Relaxed point defects in Cs2CuVS4 (Fddd)

Each is one defect in a periodic cell, named by the atoms that it adds and removes. Nearby atoms may have rearranged, and its site needn't be the most stable one. Unless it was free, the lattice is the bulk crystal's, which may come from another functional.

Cs in place of one S atom (Cs13Cu6S23V6, charge +1), loosely relaxed in r2SCAN+rVV10:
48
Lattice="-8.1504 6.9552 0 -8.1504 -6.9552 0 0 6.9552 12.0992" pbc="T T T"
Cs -3.306 -1.691 1.331
Cs -6.222 5.284 1.29
Cs -8.877 -1.601 1.567
S -0.752 0.708 1.605
S -6.188 0.529 1.74
S -8.77 2.959 1.736
S -5.914 -3.852 1.833
S -3.341 3.135 1.764
S -11.658 0.43 1.924
V -2.036 1.866 2.933
V -7.463 1.765 2.986
Cu -4.747 1.802 2.97
Cu -15.618 1.864 2.969
Cu -10.184 1.748 3.067
V -12.893 1.77 3.094
S -3.254 0.555 4.153
S -6.214 3.027 4.219
S -0.787 3.088 4.214
S -8.704 0.511 4.26
S -11.611 2.992 4.331
S -6.098 7.545 4.283
Cs -8.863 5.223 4.678
Cs -6.046 -1.682 4.782
Cs -3.521 5.233 4.877
Cs -7.432 1.589 7.172
Cs -10.211 8.843 7.185
Cs -12.943 1.835 7.318
S -7.585 6.704 7.564
S -15.557 4.096 7.835
S -12.853 6.412 7.846
S -9.972 3.757 7.883
S -4.788 3.8 7.946
S -2.323 6.441 7.924
V -8.848 5.412 8.689
Cu -6.222 5.284 8.783
Cu -11.514 5.073 9.12
V -14.257 5.3 9.067
Cu -0.729 5.31 9.109
V -3.519 5.111 9.154
S -7.368 -0.327 10.257
S -13.067 4.041 10.376
S -4.956 6.215 10.382
S -10.276 10.949 10.381
S -9.797 6.056 10.508
Cs -7.506 8.702 10.75
Cs -10.741 1.613 10.822
Cs -12.283 8.283 10.835
Cs -7.432 3.026 11.037

Cs in place of one S atom (Cs13Cu6S23V6, charge +2, atomic moments summing to 0.8 μB), loosely relaxed in r2SCAN+rVV10:
48
Lattice="-8.1504 6.9552 0 -8.1504 -6.9552 0 0 6.9552 12.0992" pbc="T T T"
Cs -6.207 5.299 1.315
Cs -3.291 -1.68 1.351
Cs -8.847 -1.581 1.613
S -0.736 0.733 1.598
S -6.171 0.55 1.737
S -8.761 2.975 1.746
S -5.885 -3.849 1.831
S -3.318 3.166 1.783
S -11.637 0.439 1.924
V -2.015 1.883 2.941
V -7.45 1.777 2.99
Cu -4.73 1.821 2.97
Cu -15.594 1.873 2.965
V -12.874 1.767 3.098
Cu -10.171 1.757 3.07
S -8.905 -3.862 4.221
S -3.238 0.57 4.151
S -6.2 3.036 4.224
S -8.691 0.524 4.266
S -11.602 2.986 4.344
S -6.088 7.537 4.275
Cs -8.846 5.243 4.607
Cs -6.023 -1.665 4.763
Cs -3.47 5.262 4.839
Cs -7.423 1.586 7.155
Cs -10.169 8.807 7.159
Cs -13.015 1.819 7.286
S -7.63 6.554 7.627
S -10.099 3.749 7.81
S -15.582 4.116 7.821
S -4.733 3.828 7.865
S -12.857 6.411 7.869
S -2.318 6.466 7.952
Cu -6.079 5.399 8.643
V -8.949 5.271 8.742
Cu -11.576 5.013 9.138
V -3.498 5.111 9.148
V -14.287 5.297 9.069
Cu -0.739 5.316 9.117
S -7.38 -0.323 10.266
S -13.136 4.006 10.385
S -4.945 6.223 10.37
S -10.279 10.942 10.374
S -9.896 5.964 10.517
Cs -7.554 8.688 10.792
Cs -10.759 1.624 10.878
Cs -12.311 8.302 10.873
Cs -7.428 3.052 11.068

Cu in place of one S atom (Cs12Cu7S23V6, charge +1), relaxed in r2SCAN+rVV10:
48
Lattice="-8.1504 6.9552 0 -8.1504 -6.9552 0 0 6.9552 12.0992" pbc="T T T"
Cs -3.464 -1.688 1.256
Cs -6.177 5.241 1.252
S -6.212 -3.927 1.469
Cs -9.038 -1.644 1.553
S -11.729 0.574 1.685
S -8.807 3.026 1.722
S -0.885 0.443 1.843
S -6.332 0.483 1.834
S -3.401 2.952 1.767
V -13.042 1.858 2.822
Cu -15.734 1.836 2.895
Cu -4.863 1.75 3.043
V -2.143 1.74 3.044
Cu -10.312 1.837 2.958
V -7.581 1.806 3.019
S -14.252 0.631 4.118
S -11.816 3.139 4.068
S -0.862 3.026 4.24
S -6.298 3.072 4.225
S -3.412 0.537 4.323
S -8.896 0.645 4.306
Cs -3.514 5.284 4.749
Cs -6.263 -1.686 4.768
Cs -8.976 5.191 4.817
Cs -12.805 1.759 7.192
Cs -7.27 1.608 7.251
Cs -10.108 8.694 7.306
S -10.22 -0.499 7.848
S -15.457 3.907 7.837
S -4.597 3.949 7.812
S -12.807 6.274 7.814
S -7.555 6.394 7.854
S -9.871 3.726 8.089
Cu -5.948 5.282 8.946
V -14.164 5.133 9.07
V -3.307 5.185 9.077
Cu -0.589 5.205 9.053
Cu -11.442 5.028 9.168
V -8.735 5.189 9.156
S -15.413 6.464 10.249
S -4.63 6.395 10.337
S -10.192 10.911 10.311
S -12.964 3.867 10.359
S -10.003 6.314 10.439
Cs -12.74 8.589 10.658
Cu -7.161 4.331 10.842
Cs -7.432 8.663 10.831
Cs -10.12 1.654 10.915

Cu in place of one V atom (Cs12Cu7S24V5, charge -2, atomic moments summing to 1.5 μB), relaxed in r2SCAN+rVV10:
48
Lattice="-8.1504 6.9552 0 -8.1504 -6.9552 0 0 6.9552 12.0992" pbc="T T T"
Cs -3.386 -1.744 1.324
Cs -8.811 -1.637 1.357
Cs -6.12 5.107 1.358
S -6.03 -3.96 1.772
S -6.108 0.354 1.826
S -11.677 0.498 1.767
S -0.737 0.477 1.763
S -3.25 2.973 1.766
S -8.82 3.118 1.829
Cu -15.609 1.735 3.019
V -12.927 1.736 3.024
Cu -10.195 1.739 3.016
Cu -4.727 1.731 3.012
V -1.994 1.731 3.014
Cu -7.464 1.734 3.054
S -8.841 0.336 4.22
S -6.086 3.125 4.223
S -3.249 0.491 4.266
S -11.673 2.971 4.278
S -0.745 2.986 4.271
S -6.033 7.432 4.272
Cs -6.124 -1.635 4.696
Cs -8.802 5.103 4.696
Cs -3.393 5.211 4.732
Cs -7.476 1.736 7.057
Cs -12.925 1.727 7.294
Cs -10.177 8.701 7.291
S -10.292 -0.482 7.838
S -15.529 3.981 7.818
S -10.094 3.953 7.842
S -4.666 3.962 7.841
S -13.006 6.484 7.843
S -7.572 6.457 7.829
V -14.27 5.217 9.071
Cu -11.555 5.216 9.066
V -8.832 5.214 9.077
Cu -6.122 5.216 9.079
V -3.401 5.213 9.077
Cu -0.687 5.216 9.068
S -13.004 3.954 10.3
S -7.572 3.976 10.329
S -15.532 6.452 10.323
S -10.101 6.474 10.304
S -4.663 6.466 10.319
S -10.283 10.914 10.31
Cs -10.177 1.727 10.842
Cs -12.924 8.698 10.844
Cs -7.475 8.689 11.074

Cu in place of one V atom (Cs12Cu7S24V5, charge -1, atomic moments summing to 0.8 μB), relaxed in r2SCAN+rVV10:
48
Lattice="-8.1504 6.9552 0 -8.1504 -6.9552 0 0 6.9552 12.0992" pbc="T T T"
Cs -8.806 -1.704 1.291
Cs -3.385 -1.745 1.318
Cs -6.124 5.176 1.291
S -6.025 -3.967 1.774
S -11.666 0.495 1.772
S -0.741 0.485 1.764
S -3.258 2.974 1.771
S -6.126 0.328 1.933
S -8.803 3.144 1.935
Cu -15.608 1.735 3.019
V -12.924 1.736 3.023
Cu -10.194 1.74 3.013
Cu -4.731 1.731 3.011
V -1.995 1.73 3.015
Cu -7.467 1.734 3.058
S -8.828 0.313 4.115
S -6.104 3.149 4.115
S -3.26 0.487 4.258
S -11.664 2.975 4.272
S -0.75 2.979 4.269
S -6.026 7.439 4.271
Cs -3.392 5.212 4.735
Cs -6.129 -1.702 4.762
Cs -8.797 5.172 4.764
Cs -7.477 1.734 7.073
Cs -12.923 1.733 7.318
Cs -10.18 8.693 7.314
S -10.291 -0.482 7.836
S -15.536 3.967 7.834
S -10.092 3.957 7.838
S -4.665 3.967 7.834
S -13.009 6.479 7.841
S -7.566 6.471 7.843
V -14.273 5.216 9.073
Cu -11.555 5.215 9.066
V -8.828 5.213 9.075
Cu -6.117 5.218 9.079
V -3.4 5.214 9.078
Cu -0.691 5.217 9.07
S -13.005 3.956 10.303
S -7.565 3.961 10.312
S -15.538 6.465 10.31
S -10.099 6.469 10.306
S -4.663 6.464 10.323
S -10.283 10.917 10.315
Cs -10.18 1.732 10.817
Cs -12.921 8.693 10.821
Cs -7.474 8.689 11.063

Cu in place of one V atom (Cs12Cu7S24V5, charge -3, atomic moments summing to 0.7 μB), loosely relaxed in r2SCAN+rVV10:
48
Lattice="-8.1504 6.9552 0 -8.1504 -6.9552 0 0 6.9552 12.0992" pbc="T T T"
Cs -3.395 -1.735 1.29
Cs -8.814 -1.606 1.346
Cs -6.134 5.061 1.369
S -6.034 -3.953 1.772
S -6.108 0.363 1.816
S -11.692 0.49 1.769
S -0.73 0.476 1.758
S -3.244 2.971 1.768
S -8.864 3.115 1.768
Cu -15.607 1.737 3.017
V -12.934 1.736 3.023
Cu -10.208 1.729 3.023
Cu -4.718 1.728 3.015
V -1.985 1.73 3.015
Cu -7.469 1.755 3.045
S -8.839 0.347 4.237
S -3.231 0.484 4.262
S -11.681 2.97 4.278
S -0.738 2.994 4.269
S -6.055 3.114 4.286
S -6.038 7.429 4.273
Cs -6.117 -1.602 4.707
Cs -8.791 5.059 4.687
Cs -3.384 5.217 4.76
Cs -7.474 1.741 7.083
Cs -12.929 1.731 7.316
Cs -10.172 8.698 7.308
S -10.289 -0.474 7.835
S -10.101 3.946 7.836
S -15.53 3.984 7.798
S -12.997 6.494 7.842
S -7.563 6.452 7.815
S -4.671 3.951 7.851
V -14.269 5.217 9.072
Cu -11.555 5.214 9.067
V -8.832 5.215 9.076
Cu -6.121 5.217 9.088
V -3.4 5.213 9.078
Cu -0.686 5.214 9.06
S -12.997 3.944 10.306
S -7.569 3.98 10.348
S -15.54 6.445 10.337
S -10.11 6.484 10.307
S -4.665 6.479 10.32
S -10.278 10.902 10.301
Cs -10.172 1.731 10.817
Cs -12.928 8.694 10.826
Cs -7.478 8.691 11.053

V in place of one S atom (Cs12Cu6S23V7, charge +1, atomic moments summing to 1.7 μB), loosely relaxed in r2SCAN+rVV10:
48
Lattice="-8.1504 6.9552 0 -8.1504 -6.9552 0 0 6.9552 12.0992" pbc="T T T"
Cs -6.211 5.264 1.339
Cs -3.497 -1.742 1.356
S -6.129 -4.018 1.575
Cs -8.955 -1.691 1.572
S -8.788 2.971 1.735
S -11.681 0.451 1.796
S -6.258 0.48 1.845
S -0.89 0.472 1.871
S -3.378 3.017 1.855
V -12.989 1.778 2.904
Cu -15.703 1.79 2.974
Cu -10.267 1.771 2.986
V -7.544 1.765 3.034
Cu -4.83 1.766 3.084
V -2.118 1.772 3.102
S -11.742 3.093 4.117
S -6.063 7.542 4.195
S -8.84 0.562 4.301
S -6.301 3.049 4.256
S -0.806 3.037 4.281
S -3.383 0.568 4.384
Cs -8.994 5.159 4.626
Cs -6.189 -1.724 4.776
Cs -3.5 5.28 4.832
Cs -7.29 1.46 7.203
Cs -12.715 1.982 7.2
S -7.355 6.765 7.199
Cs -10.072 8.813 7.298
S -4.598 3.743 7.783
S -15.468 4.006 7.931
S -12.683 6.226 7.877
S -2.355 6.442 8.077
Cu -6.062 5.323 8.264
V -8.716 5.58 8.466
S -9.487 3.532 8.747
Cu -11.341 4.969 9.209
V -3.546 5.014 9.185
V -14.139 5.199 9.151
Cu -0.706 5.242 9.186
V -7.675 4.753 10.255
S -15.443 6.536 10.284
S -5.276 5.797 10.431
S -9.5 6.386 10.406
S -10.298 10.86 10.403
S -12.9 4.001 10.485
Cs -12.589 8.391 10.816
Cs -7.313 8.841 10.888
Cs -2.44 8.31 11.083

V in place of one S atom (Cs12Cu6S23V7, charge +3), loosely relaxed in r2SCAN+rVV10:
48
Lattice="-8.1504 6.9552 0 -8.1504 -6.9552 0 0 6.9552 12.0992" pbc="T T T"
Cs -6.193 5.284 1.334
Cs -3.478 -1.756 1.355
S -6.108 -3.984 1.61
Cs -8.914 -1.657 1.557
S -11.66 0.504 1.775
S -6.234 0.539 1.832
S -0.887 0.574 1.794
S -8.813 2.968 1.787
S -3.386 3.106 1.857
V -12.98 1.788 2.913
Cu -15.693 1.821 2.959
Cu -10.255 1.752 3.05
V -7.53 1.773 3.059
Cu -4.821 1.833 3.075
V -2.106 1.845 3.063
S -11.743 3.033 4.194
S -6.088 7.524 4.151
S -8.802 0.547 4.322
S -3.364 0.63 4.333
S -6.302 3.057 4.284
S -0.782 3.076 4.254
Cs -9.059 5.18 4.425
Cs -6.124 -1.681 4.768
Cs -3.444 5.353 4.782
S -7.374 6.398 6.967
Cs -7.331 1.53 7.249
Cs -12.916 1.848 7.17
Cs -9.981 8.761 7.233
S -4.505 3.788 7.621
S -15.482 4.073 7.872
S -12.602 6.242 7.876
S -2.415 6.497 8.175
Cu -6.086 5.234 8.292
V -8.703 5.609 8.493
S -9.449 3.586 9.093
Cu -11.35 4.824 9.054
V -3.561 4.958 9.135
V -14.128 5.216 9.103
Cu -0.718 5.259 9.17
V -7.79 4.923 10.27
S -15.432 6.496 10.281
S -10.307 10.808 10.309
S -12.893 3.975 10.394
S -5.49 5.512 10.439
S -9.226 6.645 10.397
Cs -12.704 8.469 10.814
Cs -7.289 9.084 11.04
Cs -2.651 8.224 11.155

V in place of one S atom (Cs12Cu6S23V7, charge -1, atomic moments summing to 3.4 μB), loosely relaxed in r2SCAN+rVV10:
48
Lattice="-8.1504 6.9552 0 -8.1504 -6.9552 0 0 6.9552 12.0992" pbc="T T T"
Cs -3.45 -1.765 1.321
Cs -6.161 5.266 1.303
S -6.108 -3.981 1.62
Cs -8.88 -1.712 1.632
S -8.75 2.964 1.736
S -11.638 0.431 1.787
S -6.223 0.474 1.819
S -0.831 0.463 1.83
S -3.34 2.978 1.799
V -12.948 1.766 2.941
Cu -10.219 1.748 2.988
V -7.505 1.746 3.016
Cu -15.669 1.778 2.982
V -2.083 1.743 3.063
Cu -4.793 1.751 3.068
S -6.263 3.029 4.249
S -11.664 3.064 4.175
S -6.06 7.504 4.225
S -8.783 0.53 4.285
S -3.348 0.528 4.344
S -0.801 3.015 4.268
Cs -8.9 5.207 4.698
Cs -6.117 -1.766 4.783
Cs -3.542 5.232 4.877
Cs -7.285 1.453 7.209
Cs -12.73 1.844 7.279
Cs -10.206 8.961 7.266
S -7.431 6.912 7.435
S -15.444 4.011 7.864
S -12.69 6.286 7.864
S -2.19 6.391 7.872
S -4.846 3.832 7.989
S -9.7 3.602 8.293
V -8.841 5.667 8.537
Cu -6.251 5.402 8.789
V -14.137 5.2 9.123
Cu -0.617 5.254 9.113
Cu -11.404 5.016 9.225
V -3.441 5.114 9.17
V -8.222 4.325 10.098
S -15.42 6.551 10.283
S -12.935 3.931 10.447
S -4.923 6.225 10.43
S -10.2 10.933 10.427
S -9.752 6.145 10.536
Cs -12.609 8.502 10.827
Cs -7.405 8.702 10.792
Cs -10.416 1.377 10.95

V in place of one S atom (Cs12Cu6S23V7, charge +2, atomic moments summing to 0.9 μB), loosely relaxed in r2SCAN+rVV10:
48
Lattice="-8.1504 6.9552 0 -8.1504 -6.9552 0 0 6.9552 12.0992" pbc="T T T"
Cs -3.497 -1.773 1.396
Cs -6.181 5.263 1.366
S -6.126 -3.984 1.605
Cs -8.941 -1.684 1.612
S -11.666 0.49 1.77
S -6.258 0.507 1.836
S -0.885 0.516 1.832
S -8.815 2.974 1.79
S -3.371 3.064 1.856
V -12.985 1.783 2.904
Cu -15.697 1.799 2.972
Cu -10.264 1.75 3.052
V -7.539 1.768 3.059
Cu -4.826 1.799 3.068
V -2.107 1.804 3.088
S -11.756 3.047 4.181
S -6.069 7.503 4.151
S -8.811 0.544 4.333
S -0.791 3.049 4.281
S -6.296 3.052 4.276
S -3.377 0.59 4.352
Cs -9.048 5.151 4.476
Cs -6.147 -1.7 4.755
Cs -3.448 5.321 4.756
S -7.394 6.485 7.061
Cs -7.28 1.486 7.213
Cs -12.875 1.862 7.152
Cs -10.005 8.772 7.248
S -4.515 3.779 7.649
S -15.468 4.048 7.882
S -12.604 6.214 7.886
S -2.375 6.474 8.115
Cu -6.078 5.244 8.3
V -8.747 5.588 8.518
S -9.405 3.549 9.035
Cu -11.341 4.797 9.086
V -3.544 4.981 9.13
V -14.115 5.187 9.12
Cu -0.703 5.256 9.167
S -15.413 6.488 10.292
S -10.308 10.842 10.341
S -12.887 3.957 10.428
V -7.738 4.952 10.351
S -5.397 5.657 10.421
S -9.347 6.606 10.423
Cs -12.671 8.475 10.838
Cs -7.32 9.028 11.038
Cs -2.589 8.221 11.164

V in place of one Cu atom (Cs12Cu5S24V7, charge +2, atomic moments summing to 1.8 μB), loosely relaxed in r2SCAN+rVV10:
48
Lattice="-8.1504 6.9552 0 -8.1504 -6.9552 0 0 6.9552 12.0992" pbc="T T T"
Cs -3.39 -1.736 1.173
Cs -8.855 -1.646 1.189
Cs -6.074 5.133 1.188
S -6.076 -3.996 1.821
S -11.593 0.508 1.769
S -6.213 0.487 1.776
S -0.697 0.523 1.81
S -8.727 3.001 1.777
S -3.341 2.973 1.773
V -15.614 1.738 3.024
V -12.768 1.743 3.023
Cu -10.138 1.745 3.021
V -7.47 1.744 3.02
Cu -4.798 1.738 3.022
V -2.157 1.734 3.015
S -0.708 2.953 4.227
S -6.072 7.483 4.234
S -8.728 0.484 4.261
S -3.338 0.498 4.264
S -11.592 2.983 4.272
S -6.211 2.996 4.266
Cs -6.082 -1.645 4.869
Cs -8.853 5.13 4.871
Cs -3.392 5.218 4.868
Cs -12.91 1.74 7.427
Cs -7.471 1.735 7.357
Cs -10.18 8.692 7.425
S -10.283 -0.489 7.832
S -15.533 3.979 7.816
S -4.665 3.965 7.831
S -7.565 6.451 7.821
S -10.101 3.951 7.852
S -12.996 6.477 7.852
V -14.268 5.212 9.075
Cu -11.552 5.212 9.074
V -8.83 5.212 9.078
Cu -6.118 5.213 9.073
V -3.398 5.213 9.073
Cu -0.686 5.213 9.07
S -12.994 3.948 10.299
S -7.561 3.977 10.333
S -15.537 6.445 10.332
S -10.105 6.472 10.303
S -4.666 6.463 10.313
S -10.281 10.915 10.31
Cs -10.183 1.736 10.712
Cs -12.916 8.692 10.714
Cs -7.475 8.691 10.779

V in place of one Cu atom (Cs12Cu5S24V7, charge +1, atomic moments summing to 2.6 μB), relaxed in r2SCAN+rVV10:
48
Lattice="-8.1504 6.9552 0 -8.1504 -6.9552 0 0 6.9552 12.0992" pbc="T T T"
Cs -8.851 -1.692 1.231
Cs -3.388 -1.736 1.221
Cs -6.074 5.176 1.228
S -6.036 -3.984 1.799
S -11.571 0.502 1.758
S -6.215 0.486 1.774
S -0.749 0.507 1.795
S -8.721 3.002 1.774
S -3.362 2.98 1.761
V -15.622 1.74 3.024
V -12.778 1.744 3.021
Cu -10.131 1.745 3.02
V -7.469 1.745 3.019
Cu -4.805 1.74 3.023
V -2.155 1.737 3.021
S -6.033 7.467 4.247
S -8.722 0.483 4.262
S -3.364 0.493 4.28
S -11.572 2.986 4.283
S -6.215 2.999 4.267
S -0.755 2.968 4.252
Cs -6.08 -1.691 4.829
Cs -8.852 5.173 4.83
Cs -3.39 5.219 4.819
Cs -7.47 1.735 7.34
Cs -12.906 1.742 7.378
Cs -10.187 8.687 7.379
S -10.284 -0.488 7.832
S -15.53 3.976 7.819
S -10.095 3.953 7.849
S -4.662 3.968 7.829
S -7.567 6.455 7.827
S -12.999 6.475 7.85
V -14.267 5.211 9.075
Cu -11.551 5.211 9.074
V -8.828 5.211 9.079
Cu -6.117 5.213 9.074
V -3.397 5.215 9.072
Cu -0.685 5.213 9.069
S -12.998 3.95 10.302
S -7.561 3.973 10.33
S -15.534 6.449 10.327
S -10.099 6.469 10.306
S -4.662 6.464 10.312
S -10.283 10.917 10.31
Cs -10.186 1.739 10.761
Cs -12.908 8.687 10.76
Cs -7.474 8.691 10.795
